Relaxed structures from a DFT study of a free-standing 1.23 nm diameter [10-10] nanowire of TaN (P-6m2); 56 atoms per repeat

They can include metastable forms, forms that only their symmetry keeps from distorting, and reference structures, such as a clean host or a free molecule. Many lattices were held, and may come from another functional.

A wire (28 N and 28 Ta atoms), relaxed in PBEsol:
56
Lattice="5.0874 0 0 0 23.2 0 0 -11.6 20.0918" pbc="T F F"
N 4.204 3.37 5.114
Ta 2.739 4.662 5.08
N 4.069 6.214 5.117
Ta 2.724 7.738 5.094
N 4.187 9.042 5.183
Ta 0.041 2.025 6.367
Ta 0.028 4.804 6.399
N 1.712 6.196 6.388
Ta 0.026 7.602 6.4
N 1.678 3.421 6.465
N 1.656 9.004 6.503
Ta 5.032 10.373 6.477
N 4.139 0.799 7.464
Ta 2.486 1.823 7.862
N 4.289 3.371 7.855
Ta 2.555 4.753 7.872
N 4.274 6.187 7.887
Ta 2.557 7.605 7.883
N 4.27 9.013 7.89
Ta 2.477 10.442 7.858
N 1.68 0.746 9.277
Ta 5.043 1.82 9.271
N 1.688 3.355 9.333
Ta 0.019 4.742 9.32
N 1.706 6.183 9.327
Ta 0.017 7.613 9.331
N 1.701 9.026 9.323
Ta 5.075 10.469 9.301
N 4.224 0.746 10.814
Ta 2.499 1.82 10.821
N 4.232 3.355 10.758
Ta 2.563 4.742 10.772
N 4.25 6.183 10.765
Ta 2.561 7.613 10.761
N 4.244 9.026 10.769
Ta 2.531 10.469 10.791
Ta 5.03 1.823 12.23
N 1.745 3.371 12.237
Ta 0.011 4.753 12.219
N 1.73 6.187 12.205
Ta 0.013 7.605 12.209
N 1.726 9.013 12.202
Ta 5.02 10.442 12.234
N 1.595 0.799 12.628
N 4.222 3.421 13.627
N 4.2 9.005 13.589
Ta 2.488 10.373 13.615
Ta 2.584 2.025 13.725
Ta 2.572 4.805 13.692
N 4.256 6.196 13.704
Ta 2.57 7.602 13.692
N 1.643 9.042 14.909
N 1.66 3.371 14.978
Ta 0.195 4.662 15.012
N 1.526 6.214 14.975
Ta 0.18 7.738 14.998

A wire (28 N and 28 Ta atoms), relaxed in r2SCAN:
56
Lattice="5.0874 0 0 0 23.2 0 0 -11.6 20.0918" pbc="T F F"
Ta 2.777 4.616 5.044
N 4.228 3.346 5.069
N 4.05 6.22 5.061
Ta 2.756 7.794 5.062
N 4.222 9.062 5.126
Ta 0.042 1.987 6.354
N 1.683 3.426 6.426
Ta 0.028 4.802 6.382
N 1.704 6.201 6.352
Ta 0.028 7.613 6.381
N 1.656 9.011 6.475
Ta 5.021 10.41 6.462
N 4.116 0.772 7.43
Ta 2.466 1.79 7.848
N 4.289 3.358 7.839
Ta 2.463 10.472 7.84
Ta 2.549 4.749 7.857
N 4.272 6.189 7.868
Ta 2.553 7.615 7.87
N 4.272 9.029 7.874
N 1.67 0.723 9.283
Ta 5.038 1.793 9.257
N 1.682 3.341 9.328
Ta 0.013 4.737 9.316
N 1.703 6.185 9.32
Ta 0.014 7.623 9.326
N 1.699 9.041 9.318
Ta 5.076 10.5 9.292
N 4.214 0.723 10.809
Ta 2.495 1.793 10.835
N 4.226 3.341 10.764
Ta 2.557 4.736 10.776
N 4.247 6.185 10.772
Ta 2.558 7.623 10.765
N 4.243 9.041 10.773
Ta 2.532 10.5 10.8
Ta 5.01 1.789 12.244
Ta 0.005 4.749 12.234
N 1.729 6.189 12.223
Ta 0.009 7.615 12.222
N 1.728 9.029 12.217
N 1.745 3.358 12.253
Ta 5.007 10.472 12.252
N 1.573 0.771 12.663
N 4.199 9.01 13.617
Ta 2.478 10.409 13.63
Ta 2.586 1.986 13.738
N 4.227 3.425 13.666
Ta 2.572 4.801 13.71
N 4.247 6.201 13.74
Ta 2.572 7.612 13.71
N 1.684 3.344 15.022
Ta 0.233 4.616 15.048
N 1.506 6.219 15.031
Ta 0.212 7.793 15.029
N 1.678 9.061 14.966

A wire (28 N and 28 Ta atoms, net moment 4.2 μB), relaxed in r2SCAN:
56
Lattice="5.0874 0 0 0 23.2 0 0 -11.6 20.0918" pbc="T F F"
Ta 2.783 4.606 5.039
N 4.218 3.325 5.083
N 4.045 6.216 5.059
Ta 2.759 7.822 5.052
N 4.232 9.068 5.127
Ta 0.05 1.977 6.351
N 1.677 3.425 6.435
Ta 0.033 4.797 6.374
N 1.698 6.198 6.367
Ta 0.039 7.618 6.369
N 1.662 8.999 6.47
Ta 4.969 10.44 6.49
N 4.117 0.774 7.432
Ta 2.466 1.79 7.849
N 4.293 3.362 7.842
Ta 2.468 10.464 7.825
Ta 2.552 4.748 7.857
N 4.272 6.187 7.87
Ta 2.554 7.615 7.867
N 4.273 9.029 7.876
N 1.668 0.725 9.282
Ta 5.039 1.796 9.255
N 1.681 3.341 9.328
Ta 0.013 4.739 9.316
N 1.705 6.186 9.316
Ta 0.016 7.621 9.326
N 1.702 9.037 9.319
Ta 0 10.504 9.302
N 4.212 0.724 10.811
Ta 2.496 1.796 10.836
N 4.225 3.34 10.764
Ta 2.556 4.738 10.776
N 4.249 6.186 10.775
Ta 2.559 7.621 10.765
N 4.246 9.037 10.773
Ta 2.543 10.504 10.79
Ta 5.01 1.789 12.243
N 1.75 3.362 12.25
Ta 0.008 4.747 12.235
N 1.728 6.186 12.221
Ta 0.01 7.614 12.224
N 1.73 9.029 12.216
Ta 5.011 10.464 12.267
N 1.574 0.773 12.66
N 4.205 8.998 13.621
Ta 2.425 10.439 13.602
Ta 2.594 1.976 13.741
N 4.221 3.424 13.657
Ta 2.577 4.796 13.717
N 4.241 6.197 13.725
Ta 2.583 7.617 13.723
N 1.675 3.325 15.01
N 1.502 6.215 15.032
Ta 0.215 7.82 15.04
N 1.689 9.067 14.965
Ta 0.239 4.605 15.053
